Relaxed structures from a DFT study of these cases:
- TaCl5 adsorbed on a full inhibitor layer of (dimethylamino)trimethylsilane (bound by SiMe3(NMe2) → SiC5H14N* + ½ H2; 2.0 per nm²) on bare Mo(110)
- the reaction TaCl5 → TaCl4* + Cl* at a full inhibitor layer of (dimethylamino)trimethylsilane (bound by SiMe3(NMe2) → SiC5H14N* + ½ H2; 2.0 per nm²) on bare Mo(110)
- the reaction [C5H14NSi]* + TaCl5 → Cl* + [C5H14NSi]TaCl4* at a full inhibitor layer of (dimethylamino)trimethylsilane (bound by SiMe3(NMe2) → SiC5H14N* + ½ H2; 2.0 per nm²) on bare Mo(110)
- TaCl5 adsorbed on a full inhibitor layer of (dimethylamino)trimethylsilane (bound by SiMe3(NMe2) → SiC5H14N* + ½ H2; 2.0 per nm²), less one molecule per cell, on bare Mo(110)
- the reaction TaCl5 → TaCl4* + Cl* at a full inhibitor layer of (dimethylamino)trimethylsilane (bound by SiMe3(NMe2) → SiC5H14N* + ½ H2; 2.0 per nm²), less one molecule per cell, on bare Mo(110)

They can include metastable forms and reference structures, such as a clean host or a free molecule. Learned potentials proposed many of the starting structures, and made any amorphous part.

A slab (C10Cl5H28Mo88N2Si2Ta), relaxed in r2SCAN+rVV10 with the first 44 atoms held:
136
Lattice="12.9631 0 0 -6.1003 11.8623 0 0 0 25" pbc="T T F"
Mo 6.482 0 6
Mo 9.15 0.539 6
Mo 11.819 1.078 6
Mo 1.525 1.618 6
Mo 4.194 2.157 6
Mo 6.863 2.696 6
Mo 9.532 3.235 6
Mo -0.762 3.774 6
Mo 1.906 4.314 6
Mo 4.575 4.853 6
Mo 7.244 5.392 6
Mo -3.05 5.931 6
Mo -0.381 6.47 6
Mo 2.288 7.01 6
Mo 4.957 7.549 6
Mo 7.625 8.088 6
Mo -2.669 8.627 6
Mo 0 9.166 6
Mo 2.669 9.706 6
Mo 5.338 10.245 6
Mo -4.957 10.784 6
Mo -2.288 11.323 6
Mo 0 0 8.223
Mo 2.669 0.539 8.223
Mo 5.338 1.078 8.223
Mo 8.007 1.618 8.223
Mo 10.676 2.157 8.223
Mo 0.381 2.696 8.223
Mo 3.05 3.235 8.223
Mo 5.719 3.774 8.223
Mo 8.388 4.314 8.223
Mo -1.906 4.853 8.223
Mo 0.763 5.392 8.223
Mo 3.431 5.931 8.223
Mo 6.1 6.47 8.223
Mo 8.769 7.01 8.223
Mo -1.525 7.549 8.223
Mo 1.144 8.088 8.223
Mo 3.813 8.627 8.223
Mo 6.482 9.166 8.223
Mo -3.813 9.706 8.223
Mo -1.144 10.245 8.223
Mo 1.525 10.784 8.223
Mo 4.194 11.323 8.223
Mo 9.154 0.539 10.443
Mo -0.749 3.776 10.425
Mo 4.583 4.838 10.449
Mo 2.294 7 10.438
Mo 7.592 8.097 10.431
Mo -0.025 9.189 10.436
Mo 6.484 0.005 10.457
Mo 11.818 1.074 10.458
Mo 1.524 1.626 10.46
Mo 4.171 2.125 10.486
Mo 6.875 2.715 10.466
Mo 9.544 3.237 10.458
Mo 1.919 4.329 10.485
Mo 7.252 5.404 10.466
Mo 9.895 5.916 10.464
Mo -0.376 6.478 10.473
Mo 4.94 7.526 10.465
Mo -2.687 8.614 10.462
Mo 2.664 9.698 10.469
Mo 5.33 10.236 10.457
Mo -4.939 10.801 10.49
Mo -2.306 11.321 10.462
Mo -1.935 4.841 12.548
Mo -1.166 10.198 12.536
Mo 5.376 1.102 12.587
Mo 8.033 1.626 12.574
Mo 10.684 2.141 12.595
Mo 0.353 2.655 12.555
Mo 3.074 3.217 12.602
Mo 5.738 3.769 12.552
Mo 6.152 6.465 12.584
Mo 8.81 6.958 12.62
Mo -1.564 7.534 12.615
Mo 1.111 8.104 12.644
Mo 6.509 9.144 12.566
Mo -3.822 9.67 12.586
Mo 1.578 10.866 12.593
Mo 4.199 11.326 12.586
Mo 6.836 11.788 12.61
Mo 0.81 5.452 12.719
Mo 3.46 5.915 12.704
Mo 3.798 8.587 12.71
Mo 2.696 0.528 12.843
Mo 8.349 4.228 12.786
C 1.815 2.301 14.34
C -2.675 6.377 14.33
H 0.795 2.77 14.533
H -2.092 5.408 14.514
Cl 0.503 9.766 14.521
H 2.5 3.118 14.699
H -1.992 7.115 14.824
Ta 2.105 7.166 14.906
H 5.234 0.073 15.02
H 6.818 11.28 15.087
N 8.468 4.263 15.178
Cl 0.561 5.252 15.219
Cl 3.874 5.557 15.182
H 6.692 6.979 15.237
Cl 3.837 8.902 15.196
N -2.981 11.84 15.192
H -2.235 9.864 15.288
H -4.007 9.999 15.261
H 4.448 1.619 15.4
H 9.112 2.257 15.362
H 10.427 3.439 15.38
H 6.385 4.63 15.372
H 6.866 2.93 15.496
C 4.424 0.543 15.594
Si 8.991 5.948 15.629
Si 1.797 1.052 15.714
C 9.407 3.248 15.723
C -3.085 10.448 15.651
C 7.142 3.953 15.765
C 0.2 0.115 15.904
H 12.331 0.819 15.987
C 7.505 7.031 15.966
H 7.824 8.077 15.991
H 4.623 0.368 16.659
H -3.102 10.386 16.749
H 9.387 3.248 16.819
H 7.085 11.382 16.823
H 7.166 4.037 16.861
H 7.098 6.783 16.952
Cl 1.294 7.786 17.073
H -2.107 5.351 17.198
H 3.053 2.507 17.314
C 9.907 5.885 17.263
C 2.18 1.853 17.357
H -2.824 6.911 17.566
H 1.329 2.472 17.654
H 2.34 1.116 18.149
H 9.308 5.441 18.063

A slab (C10Cl5H28Mo88N2Si2Ta), relaxed in r2SCAN+rVV10 with the first 44 atoms held:
136
Lattice="12.9631 0 0 -6.1003 11.8623 0 0 0 25" pbc="T T F"
Mo 6.482 0 6
Mo 9.15 0.539 6
Mo 11.819 1.078 6
Mo 1.525 1.618 6
Mo 4.194 2.157 6
Mo 6.863 2.696 6
Mo 9.532 3.235 6
Mo -0.762 3.774 6
Mo 1.906 4.314 6
Mo 4.575 4.853 6
Mo 7.244 5.392 6
Mo -3.05 5.931 6
Mo -0.381 6.47 6
Mo 2.288 7.01 6
Mo 4.957 7.549 6
Mo 7.625 8.088 6
Mo -2.669 8.627 6
Mo 0 9.166 6
Mo 2.669 9.706 6
Mo 5.338 10.245 6
Mo -4.957 10.784 6
Mo -2.288 11.323 6
Mo 0 0 8.223
Mo 2.669 0.539 8.223
Mo 5.338 1.078 8.223
Mo 8.007 1.618 8.223
Mo 10.676 2.157 8.223
Mo 0.381 2.696 8.223
Mo 3.05 3.235 8.223
Mo 5.719 3.774 8.223
Mo 8.388 4.314 8.223
Mo -1.906 4.853 8.223
Mo 0.763 5.392 8.223
Mo 3.431 5.931 8.223
Mo 6.1 6.47 8.223
Mo 8.769 7.01 8.223
Mo -1.525 7.549 8.223
Mo 1.144 8.088 8.223
Mo 3.813 8.627 8.223
Mo 6.482 9.166 8.223
Mo -3.813 9.706 8.223
Mo -1.144 10.245 8.223
Mo 1.525 10.784 8.223
Mo 4.194 11.323 8.223
Mo 9.156 0.539 10.44
Mo -0.749 3.775 10.424
Mo 4.583 4.838 10.448
Mo 2.295 7 10.44
Mo 7.592 8.097 10.433
Mo -0.024 9.187 10.437
Mo 6.484 0.004 10.457
Mo 11.818 1.073 10.458
Mo 1.524 1.625 10.46
Mo 4.172 2.125 10.486
Mo 6.875 2.716 10.465
Mo 9.544 3.237 10.458
Mo 1.918 4.328 10.483
Mo 7.252 5.405 10.465
Mo 9.894 5.916 10.465
Mo -0.376 6.478 10.474
Mo 4.942 7.526 10.465
Mo -2.687 8.614 10.463
Mo 2.665 9.696 10.468
Mo 5.328 10.236 10.457
Mo -4.94 10.801 10.49
Mo -2.308 11.32 10.458
Mo -1.935 4.842 12.548
Mo -1.165 10.199 12.539
Mo 5.375 1.101 12.583
Mo 8.032 1.626 12.573
Mo 10.682 2.142 12.594
Mo 0.352 2.656 12.553
Mo 3.071 3.216 12.603
Mo 5.737 3.768 12.55
Mo 6.152 6.464 12.583
Mo 8.809 6.958 12.622
Mo -1.564 7.535 12.617
Mo 6.507 9.141 12.566
Mo -3.822 9.67 12.589
Mo 1.582 10.872 12.591
Mo 4.195 11.326 12.584
Mo 6.834 11.782 12.611
Mo 0.808 5.451 12.718
Mo 3.459 5.914 12.696
Mo 1.111 8.104 12.65
Mo 3.797 8.587 12.713
Mo 2.699 0.531 12.84
Mo 8.345 4.228 12.788
C 1.814 2.298 14.341
C -2.677 6.373 14.331
H 0.793 2.768 14.532
H -2.096 5.401 14.514
Cl 0.496 9.785 14.515
H 2.497 3.111 14.709
H -1.991 7.108 14.824
Ta 2.106 7.154 14.907
H 5.224 0.097 15.024
H 6.813 11.263 15.046
N 8.461 4.261 15.181
Cl 0.563 5.24 15.219
Cl 3.879 5.549 15.175
H 6.705 7 15.25
Cl 3.837 8.894 15.2
H -4.004 9.984 15.228
N -2.99 11.833 15.188
H -2.232 9.86 15.29
H 4.415 1.623 15.426
H 9.093 2.251 15.362
H 10.416 3.425 15.377
H 6.382 4.641 15.385
H 6.849 2.936 15.485
C 4.406 0.545 15.604
Si 8.993 5.943 15.635
C -3.092 10.437 15.638
Si 1.781 1.037 15.705
C 9.396 3.239 15.722
C 7.134 3.953 15.767
C 0.183 0.097 15.868
H 12.311 0.797 15.947
C 7.516 7.035 15.981
H 7.848 8.077 16.019
H 4.604 0.357 16.667
H -3.132 10.369 16.735
H 9.379 3.239 16.819
H 7.06 11.357 16.783
H 7.161 4.022 16.864
H 7.106 6.78 16.964
Cl 1.266 7.796 17.054
H -2.102 5.324 17.191
H 3.001 2.491 17.335
C 9.918 5.869 17.263
C 2.143 1.817 17.363
H -2.799 6.891 17.566
H 1.276 2.408 17.673
H 2.32 1.067 18.14
H 9.32 5.429 18.066

A slab (C10Cl5H28Mo88N2Si2Ta), relaxed in r2SCAN+rVV10 with the first 44 atoms held:
136
Lattice="12.9631 0 0 -6.1003 11.8623 0 0 0 25" pbc="T T F"
Mo 6.482 0 6
Mo 9.15 0.539 6
Mo 11.819 1.078 6
Mo 1.525 1.618 6
Mo 4.194 2.157 6
Mo 6.863 2.696 6
Mo 9.532 3.235 6
Mo -0.762 3.774 6
Mo 1.906 4.314 6
Mo 4.575 4.853 6
Mo 7.244 5.392 6
Mo -3.05 5.931 6
Mo -0.381 6.47 6
Mo 2.288 7.01 6
Mo 4.957 7.549 6
Mo 7.625 8.088 6
Mo -2.669 8.627 6
Mo 0 9.166 6
Mo 2.669 9.706 6
Mo 5.338 10.245 6
Mo -4.957 10.784 6
Mo -2.288 11.323 6
Mo 0 0 8.223
Mo 2.669 0.539 8.223
Mo 5.338 1.078 8.223
Mo 8.007 1.618 8.223
Mo 10.676 2.157 8.223
Mo 0.381 2.696 8.223
Mo 3.05 3.235 8.223
Mo 5.719 3.774 8.223
Mo 8.388 4.314 8.223
Mo -1.906 4.853 8.223
Mo 0.763 5.392 8.223
Mo 3.431 5.931 8.223
Mo 6.1 6.47 8.223
Mo 8.769 7.01 8.223
Mo -1.525 7.549 8.223
Mo 1.144 8.088 8.223
Mo 3.813 8.627 8.223
Mo 6.482 9.166 8.223
Mo -3.813 9.706 8.223
Mo -1.144 10.245 8.223
Mo 1.525 10.784 8.223
Mo 4.194 11.323 8.223
Mo -0.743 3.78 10.427
Mo 4.594 4.837 10.431
Mo 2.282 7.012 10.417
Mo -0.024 9.181 10.443
Mo 5.334 10.244 10.444
Mo 6.488 0.014 10.451
Mo 9.151 0.535 10.458
Mo 11.818 1.079 10.461
Mo 1.529 1.617 10.463
Mo 4.17 2.125 10.474
Mo 6.877 2.713 10.475
Mo 9.545 3.236 10.468
Mo 1.917 4.326 10.471
Mo 7.256 5.404 10.478
Mo 9.895 5.918 10.474
Mo -0.367 6.484 10.473
Mo 4.955 7.528 10.455
Mo 7.59 8.085 10.45
Mo -2.697 8.605 10.459
Mo 2.661 9.705 10.455
Mo -4.946 10.798 10.491
Mo -2.295 11.313 10.477
Mo 5.724 3.742 12.539
Mo -1.907 4.856 12.544
Mo -1.177 10.253 12.496
Mo 5.366 1.091 12.603
Mo 8.023 1.617 12.581
Mo 10.691 2.146 12.601
Mo 0.369 2.664 12.564
Mo 3.067 3.209 12.599
Mo 3.451 5.915 12.624
Mo 6.129 6.482 12.649
Mo 8.814 6.941 12.65
Mo -1.553 7.578 12.602
Mo 3.781 8.627 12.639
Mo 6.49 9.138 12.571
Mo -3.856 9.665 12.598
Mo 1.536 10.83 12.593
Mo 4.202 11.333 12.587
Mo 6.823 11.805 12.611
Mo 0.833 5.473 12.726
Mo 1.119 8.136 12.656
Mo 2.677 0.537 12.832
Mo 8.376 4.214 12.787
C -2.605 6.389 14.333
C 1.863 2.332 14.362
H 0.845 2.814 14.548
H -1.945 5.457 14.476
H 2.554 3.143 14.724
Cl 4.655 5.795 14.828
H -1.935 7.156 14.799
Ta 2.491 7.124 14.867
Cl 0.781 8.895 15.036
Cl 4.118 9.025 15.064
H -2.631 9.655 15.062
H -1.001 11.409 15.089
H 6.659 11.486 15.082
H 9.357 2.198 15.245
H 10.65 3.412 15.232
N 8.659 4.196 15.202
Cl 0.734 5.422 15.247
H -4.376 10.025 15.155
N -3.098 11.709 15.161
H 4.601 1.227 15.363
H 7.041 7.167 15.377
C -3.383 10.315 15.519
C 4.369 0.184 15.605
H 7.099 2.819 15.559
C 9.657 3.18 15.63
H 6.601 4.515 15.616
Si 1.808 1.054 15.711
Si 9.189 5.864 15.706
C 0.138 0.254 15.919
C 7.394 3.822 15.879
H 12.342 1.026 16.066
C 7.768 6.975 16.165
H 8.198 7.941 16.447
H -3.351 10.156 16.607
H 4.485 0.036 16.686
H 9.715 3.124 16.724
H 6.997 11.474 16.806
H 7.521 3.821 16.971
H 7.244 6.586 17.044
H -1.815 5.18 17.126
C 2.31 1.796 17.347
H 3.255 2.338 17.288
C -2.754 5.716 17.271
Cl 2.713 6.991 17.285
H -2.5 6.724 17.61
H 1.547 2.518 17.655
H 2.391 1.046 18.138
H 9.655 5.235 18.082

A slab (C10Cl5H28Mo88N2Si2Ta), relaxed in r2SCAN+rVV10 with the first 44 atoms held:
136
Lattice="12.9631 0 0 -6.1003 11.8623 0 0 0 25" pbc="T T F"
Mo 6.482 0 6
Mo 9.15 0.539 6
Mo 11.819 1.078 6
Mo 1.525 1.618 6
Mo 4.194 2.157 6
Mo 6.863 2.696 6
Mo 9.532 3.235 6
Mo -0.762 3.774 6
Mo 1.906 4.314 6
Mo 4.575 4.853 6
Mo 7.244 5.392 6
Mo -3.05 5.931 6
Mo -0.381 6.47 6
Mo 2.288 7.01 6
Mo 4.957 7.549 6
Mo 7.625 8.088 6
Mo -2.669 8.627 6
Mo 0 9.166 6
Mo 2.669 9.706 6
Mo 5.338 10.245 6
Mo -4.957 10.784 6
Mo -2.288 11.323 6
Mo 0 0 8.223
Mo 2.669 0.539 8.223
Mo 5.338 1.078 8.223
Mo 8.007 1.618 8.223
Mo 10.676 2.157 8.223
Mo 0.381 2.696 8.223
Mo 3.05 3.235 8.223
Mo 5.719 3.774 8.223
Mo 8.388 4.314 8.223
Mo -1.906 4.853 8.223
Mo 0.763 5.392 8.223
Mo 3.431 5.931 8.223
Mo 6.1 6.47 8.223
Mo 8.769 7.01 8.223
Mo -1.525 7.549 8.223
Mo 1.144 8.088 8.223
Mo 3.813 8.627 8.223
Mo 6.482 9.166 8.223
Mo -3.813 9.706 8.223
Mo -1.144 10.245 8.223
Mo 1.525 10.784 8.223
Mo 4.194 11.323 8.223
Mo 6.477 0.002 10.45
Mo 11.823 1.091 10.449
Mo -0.761 3.76 10.422
Mo 4.96 7.535 10.44
Mo 7.611 8.112 10.423
Mo 5.341 10.26 10.45
Mo 9.133 0.522 10.481
Mo 1.535 1.629 10.465
Mo 4.195 2.138 10.463
Mo 6.876 2.705 10.471
Mo 9.54 3.228 10.46
Mo 1.914 4.331 10.488
Mo 4.575 4.844 10.457
Mo 7.248 5.396 10.468
Mo 9.89 5.919 10.468
Mo -0.394 6.462 10.475
Mo 2.316 7.022 10.464
Mo -2.686 8.606 10.47
Mo -0.008 9.171 10.457
Mo 2.645 9.697 10.468
Mo -4.936 10.805 10.461
Mo -2.28 11.316 10.456
Mo 0.759 5.38 12.546
Mo 6.131 6.459 12.54
Mo -1.157 10.227 12.535
Mo 0.026 0.065 12.579
Mo 5.339 1.089 12.586
Mo 8.011 1.607 12.562
Mo 10.692 2.181 12.588
Mo 3.037 3.3 12.598
Mo 5.682 3.776 12.588
Mo -1.952 4.826 12.587
Mo 8.807 6.952 12.613
Mo 1.075 8.096 12.643
Mo 3.872 8.631 12.592
Mo 6.552 9.195 12.571
Mo -3.825 9.704 12.592
Mo 4.252 11.361 12.577
Mo 2.672 0.52 12.697
Mo 0.408 2.677 12.667
Mo 8.322 4.242 12.744
Mo -1.58 7.556 12.677
Mo 1.502 10.748 12.737
Mo 3.461 6.016 12.758
C -2.788 6.347 14.378
C 1.553 3.222 14.536
H 2.658 3.485 14.629
H -2.148 5.41 14.561
Cl 4.909 9.466 14.786
H -2.211 7.106 14.941
Ta 2.544 8.535 14.889
H 4.894 0.391 14.995
H 1.106 4.096 15.04
H 12.579 0.13 15.08
N 2.782 0.58 15.076
N 8.258 4.214 15.117
Cl 0.274 7.654 15.054
H 4.301 2.059 15.243
H 6.17 4.644 15.183
Cl 3.419 6.209 15.231
H 6.547 6.936 15.176
Cl 1.709 10.835 15.21
H 8.818 2.178 15.298
H 6.608 2.926 15.346
H -2.718 10.429 15.308
H -4.477 10.674 15.299
H 10.167 3.317 15.398
C 4.132 1.013 15.502
C 6.89 3.947 15.624
Si 8.818 5.877 15.604
C -3.528 11.088 15.644
Si 1.507 1.742 15.674
C 9.127 3.154 15.689
C -0.1 0.814 15.889
C 7.358 7.001 15.906
H 7.698 8.04 15.89
H 12.042 1.528 15.986
H 4.274 0.878 16.581
H 6.842 4.036 16.718
H -3.519 11.111 16.743
H -0.057 0.223 16.809
H 9.052 3.131 16.783
H 6.935 6.798 16.896
H -2.362 5.171 17.231
C 9.672 5.743 17.269
Cl 2.736 8.568 17.327
C 1.996 2.284 17.401
H 2.866 2.944 17.408
H -3.037 6.752 17.606
H 1.165 2.846 17.839
H 9.027 5.302 18.034
H 2.196 1.441 18.067

A slab (C10Cl5H28Mo88N2Si2Ta), relaxed in r2SCAN+rVV10 with the first 44 atoms held:
136
Lattice="12.9631 0 0 -6.1003 11.8623 0 0 0 25" pbc="T T F"
Mo 6.482 0 6
Mo 9.15 0.539 6
Mo 11.819 1.078 6
Mo 1.525 1.618 6
Mo 4.194 2.157 6
Mo 6.863 2.696 6
Mo 9.532 3.235 6
Mo -0.762 3.774 6
Mo 1.906 4.314 6
Mo 4.575 4.853 6
Mo 7.244 5.392 6
Mo -3.05 5.931 6
Mo -0.381 6.47 6
Mo 2.288 7.01 6
Mo 4.957 7.549 6
Mo 7.625 8.088 6
Mo -2.669 8.627 6
Mo 0 9.166 6
Mo 2.669 9.706 6
Mo 5.338 10.245 6
Mo -4.957 10.784 6
Mo -2.288 11.323 6
Mo 0 0 8.223
Mo 2.669 0.539 8.223
Mo 5.338 1.078 8.223
Mo 8.007 1.618 8.223
Mo 10.676 2.157 8.223
Mo 0.381 2.696 8.223
Mo 3.05 3.235 8.223
Mo 5.719 3.774 8.223
Mo 8.388 4.314 8.223
Mo -1.906 4.853 8.223
Mo 0.763 5.392 8.223
Mo 3.431 5.931 8.223
Mo 6.1 6.47 8.223
Mo 8.769 7.01 8.223
Mo -1.525 7.549 8.223
Mo 1.144 8.088 8.223
Mo 3.813 8.627 8.223
Mo 6.482 9.166 8.223
Mo -3.813 9.706 8.223
Mo -1.144 10.245 8.223
Mo 1.525 10.784 8.223
Mo 4.194 11.323 8.223
Mo 9.156 0.54 10.441
Mo -0.75 3.776 10.425
Mo 2.294 7 10.44
Mo 7.592 8.097 10.432
Mo -0.025 9.188 10.437
Mo 6.484 0.004 10.457
Mo 11.818 1.072 10.458
Mo 1.523 1.626 10.46
Mo 4.171 2.124 10.486
Mo 6.876 2.715 10.465
Mo 9.544 3.238 10.457
Mo 1.918 4.329 10.484
Mo 4.582 4.838 10.45
Mo 7.251 5.404 10.465
Mo 9.894 5.916 10.465
Mo -0.376 6.478 10.474
Mo 4.941 7.527 10.465
Mo -2.687 8.613 10.461
Mo 2.663 9.696 10.469
Mo 5.329 10.235 10.458
Mo -4.939 10.802 10.49
Mo -2.306 11.319 10.458
Mo -1.936 4.839 12.548
Mo -1.167 10.198 12.539
Mo 5.373 1.101 12.585
Mo 8.032 1.625 12.572
Mo 10.683 2.141 12.595
Mo 0.353 2.654 12.554
Mo 3.073 3.217 12.603
Mo 5.736 3.767 12.551
Mo 6.151 6.465 12.583
Mo 8.808 6.955 12.618
Mo -1.565 7.534 12.615
Mo 1.111 8.103 12.649
Mo 6.508 9.143 12.567
Mo -3.822 9.671 12.586
Mo 1.579 10.87 12.591
Mo 4.199 11.326 12.585
Mo 6.834 11.786 12.609
Mo 0.81 5.451 12.719
Mo 3.457 5.913 12.702
Mo 3.797 8.585 12.713
Mo 2.697 0.531 12.842
Mo 8.347 4.23 12.787
C 1.815 2.3 14.339
C -2.679 6.375 14.329
H 0.794 2.765 14.531
H -2.097 5.406 14.514
Cl 0.507 9.777 14.521
H 2.496 3.121 14.699
H -1.996 7.113 14.821
Ta 2.1 7.16 14.911
H 5.24 0.085 15.019
H 6.829 11.277 15.093
N 8.461 4.263 15.179
Cl 0.555 5.246 15.217
Cl 3.87 5.555 15.183
H 6.692 6.987 15.245
Cl 3.838 8.892 15.201
N -2.974 11.844 15.193
H -2.231 9.866 15.28
H -4.003 10.006 15.266
H 4.449 1.626 15.404
H 9.099 2.254 15.363
H 10.417 3.432 15.381
H 6.38 4.635 15.371
H 6.855 2.933 15.493
C 4.429 0.551 15.594
Si 8.988 5.947 15.63
C -3.077 10.451 15.65
Si 1.802 1.054 15.716
C 9.397 3.244 15.724
C 7.134 3.955 15.764
C 0.208 0.113 15.909
H 12.338 0.816 15.991
C 7.507 7.036 15.971
H 7.833 8.08 15.992
H 4.629 0.374 16.659
H -3.087 10.388 16.748
H 9.377 3.245 16.82
H 7.095 11.382 16.829
H 7.156 4.037 16.86
H 7.103 6.792 16.96
Cl 1.266 7.793 17.063
H -2.111 5.335 17.194
H 3.051 2.524 17.307
C 9.909 5.879 17.262
C 2.187 1.86 17.357
H -2.811 6.903 17.561
H 1.33 2.468 17.66
H 2.362 1.125 18.147
H 9.309 5.442 18.065

A slab (C10Cl5H28Mo88N2Si2Ta), relaxed in r2SCAN+rVV10 with the first 44 atoms held:
136
Lattice="12.9631 0 0 -6.1003 11.8623 0 0 0 25" pbc="T T F"
Mo 6.482 0 6
Mo 9.15 0.539 6
Mo 11.819 1.078 6
Mo 1.525 1.618 6
Mo 4.194 2.157 6
Mo 6.863 2.696 6
Mo 9.532 3.235 6
Mo -0.762 3.774 6
Mo 1.906 4.314 6
Mo 4.575 4.853 6
Mo 7.244 5.392 6
Mo -3.05 5.931 6
Mo -0.381 6.47 6
Mo 2.288 7.01 6
Mo 4.957 7.549 6
Mo 7.625 8.088 6
Mo -2.669 8.627 6
Mo 0 9.166 6
Mo 2.669 9.706 6
Mo 5.338 10.245 6
Mo -4.957 10.784 6
Mo -2.288 11.323 6
Mo 0 0 8.223
Mo 2.669 0.539 8.223
Mo 5.338 1.078 8.223
Mo 8.007 1.618 8.223
Mo 10.676 2.157 8.223
Mo 0.381 2.696 8.223
Mo 3.05 3.235 8.223
Mo 5.719 3.774 8.223
Mo 8.388 4.314 8.223
Mo -1.906 4.853 8.223
Mo 0.763 5.392 8.223
Mo 3.431 5.931 8.223
Mo 6.1 6.47 8.223
Mo 8.769 7.01 8.223
Mo -1.525 7.549 8.223
Mo 1.144 8.088 8.223
Mo 3.813 8.627 8.223
Mo 6.482 9.166 8.223
Mo -3.813 9.706 8.223
Mo -1.144 10.245 8.223
Mo 1.525 10.784 8.223
Mo 4.194 11.323 8.223
Mo 6.488 0.012 10.442
Mo -0.751 3.777 10.426
Mo 4.597 4.831 10.433
Mo 2.277 7.015 10.432
Mo 7.597 8.098 10.428
Mo -0.021 9.183 10.449
Mo 9.154 0.526 10.455
Mo 11.815 1.077 10.461
Mo 1.531 1.619 10.462
Mo 4.175 2.134 10.484
Mo 6.881 2.688 10.451
Mo 9.536 3.232 10.467
Mo 1.913 4.324 10.474
Mo 7.248 5.395 10.485
Mo 9.896 5.923 10.467
Mo -0.37 6.488 10.47
Mo 4.946 7.525 10.468
Mo -2.691 8.611 10.46
Mo 2.662 9.696 10.463
Mo 5.326 10.235 10.453
Mo -4.945 10.803 10.49
Mo -2.293 11.316 10.477
Mo -1.917 4.865 12.527
Mo -1.165 10.268 12.505
Mo 5.359 1.115 12.599
Mo 8.008 1.613 12.575
Mo 10.683 2.14 12.599
Mo 0.361 2.649 12.566
Mo 3.026 3.2 12.602
Mo 5.692 3.75 12.599
Mo 6.195 6.512 12.601
Mo 8.823 6.951 12.639
Mo -1.55 7.592 12.6
Mo 6.487 9.141 12.57
Mo -3.855 9.669 12.593
Mo 1.539 10.836 12.583
Mo 4.197 11.317 12.588
Mo 6.812 11.806 12.602
Mo 0.805 5.455 12.715
Mo 3.416 5.914 12.66
Mo 1.117 8.14 12.659
Mo 3.782 8.6 12.712
Mo 2.667 0.539 12.848
Mo 8.387 4.2 12.762
C -2.628 6.411 14.33
C 1.865 2.328 14.38
Cl 5.089 5.341 14.471
H -1.956 5.494 14.457
H 0.818 2.752 14.551
H 2.505 3.178 14.741
H -1.961 7.184 14.791
Ta 2.371 6.91 14.897
H -2.979 9.543 14.907
H 10.8 3.506 15.118
Cl 0.712 8.665 15.107
H -1.133 11.052 15.108
H 9.585 2.214 15.182
N 8.76 4.162 15.234
Cl 0.506 5.318 15.224
Cl 4.061 8.676 15.206
H -4.651 10.114 15.207
N -3.17 11.628 15.171
H 6.574 11.696 15.267
H 4.702 0.918 15.381
H 7.022 7.083 15.388
C -3.604 10.26 15.477
H 7.287 2.696 15.613
C 9.849 3.208 15.568
C -1.774 11.781 15.619
Si 9.209 5.852 15.725
Si 1.863 1.077 15.754
H 6.743 4.355 15.885
C 7.582 3.678 15.993
C 0.158 0.406 16.091
C 7.745 6.905 16.182
H -0.515 1.244 16.293
H 8.139 7.881 16.481
H -3.47 10.016 16.54
H 9.982 3.13 16.655
H -1.685 11.616 16.702
Cl 3.118 6.005 16.981
H 7.224 6.49 17.05
H -5.941 11.623 16.975
H 7.825 3.585 17.061
H -1.766 5.252 17.145
H 3.514 2.312 17.157
C 2.544 1.837 17.315
C -2.721 5.76 17.287
H 1.859 2.622 17.647
H -2.498 6.778 17.618
H 2.641 1.112 18.127
H 9.704 5.268 18.103
